Relaxed crystal structures

URu2Si2 (I4/mmm), relaxed in PBE:
{"group": "I4/mmm", "cell": {"a": 4.151, "c": 9.569}, "sites": [["U", "2a", 0, 0, 0], ["Ru", "4d", 0, 0.5, 0.25], ["Si", "4e", 0, 0, 0.3733]]}

UPd2Si2 (I4/mmm), relaxed in PBE:
{"group": "I4/mmm", "cell": {"a": 4.051, "c": 10.368}, "sites": [["U", "2a", 0, 0, 0], ["Pd", "4d", 0, 0.5, 0.25], ["Si", "4e", 0, 0, 0.3885]]}

USi (Pnma), relaxed in PBE:
{"group": "Pnma", "cell": {"a": 8.661, "b": 3.61, "c": 5.016}, "sites": [["U", "4c", 0.2143, 0.25, 0.134], ["Si", "4c", 0.0205, 0.25, 0.6591]]}

USiTe3 (R-3), relaxed in PBE:
{"group": "R-3", "cell": {"a": 7.316, "c": 23.647}, "sites": [["U", "6c", 0, 0, 0.3332], ["Si", "6c", 0, 0, 0.0494], ["Te", "18f", 0.3314, -0.0005, 0.0836]]}

BaUAu4Si4 (P4/mmm), relaxed in PBE:
{"group": "P4/mmm", "cell": {"a": 4.427, "c": 10.245}, "sites": [["U", "1a", 0, 0, 0], ["Ba", "1d", 0.5, 0.5, 0.5], ["Au", "4i", 0, 0.5, 0.2382], ["Si", "2h", 0.5, 0.5, 0.1121], ["Si", "2g", 0, 0, 0.3776]]}

UAu3Si (I4mm), relaxed in PBE:
{"group": "I4mm", "cell": {"a": 4.23, "c": 11.241}, "sites": [["U", "2a", 0, 0, 0], ["Si", "2a", 0, 0, 0.3842], ["Au", "2a", 0, 0, 0.5964], ["Au", "4b", 0, 0.5, 0.2664]]}

UAuSi (P-6m2), relaxed in PBE:
{"group": "P-6m2", "cell": {"a": 4.329, "c": 3.823}, "sites": [["U", "1a", 0, 0, 0], ["Au", "1d", "1/3", "2/3", 0.5], ["Si", "1f", "2/3", "1/3", 0.5]]}

UAuSi (P63/mmc), relaxed in PBE:
{"group": "P6_3/mmc", "cell": {"a": 4.307, "c": 7.783}, "sites": [["U", "2a", 0, 0, 0], ["Au", "2c", "1/3", "2/3", 0.25], ["Si", "2d", "1/3", "2/3", 0.75]]}

SrUAu6Si2 (P4mm), relaxed in PBE:
{"group": "P4mm", "cell": {"a": 4.597, "c": 10.055}, "sites": [["U", "1a", 0, 0, 0], ["Sr", "1b", 0.5, 0.5, 0.4994], ["Si", "1a", 0, 0, 0.349], ["Au", "1a", 0, 0, 0.5878], ["Si", "1b", 0.5, 0.5, 0.8561], ["Au", "1b", 0.5, 0.5, 0.0886], ["Au", "2c", 0, 0.5, 0.2504], ["Au", "2c", 0, 0.5, 0.769]]}

SrAu3Si (I4mm), no spin, relaxed in PBE:
{"group": "I4mm", "cell": {"a": 4.636, "c": 10.182}, "sites": [["Sr", "2a", 0, 0, 0], ["Au", "2a", 0, 0, 0.4126], ["Au", "4b", 0, 0.5, 0.2398], ["Si", "2a", 0, 0, 0.6494]]}

LaUSi2Te6 (P2/c), relaxed in PBE:
{"group": "P2/c", "cell": {"a": 8.361, "b": 13.038, "c": 7.485, "beta": 106.54}, "sites": [["U", "2e", 0, 0.9259, 0.25], ["La", "2e", 0, 0.5878, 0.25], ["Si", "4g", 0.1455, 0.7501, 0.7958], ["Te", "4g", 0.2421, 0.7629, 0.5026], ["Te", "4g", 0.242, 0.9104, 0.9966], ["Te", "4g", 0.2501, 0.5892, 0.9839]]}

USiSe (I4/mmm), relaxed in PBE:
{"group": "I4/mmm", "cell": {"a": 3.884, "c": 16.56}, "sites": [["U", "4e", 0, 0, 0.1307], ["Si", "4c", 0, 0.5, 0], ["Se", "4e", 0, 0, 0.3168]]}
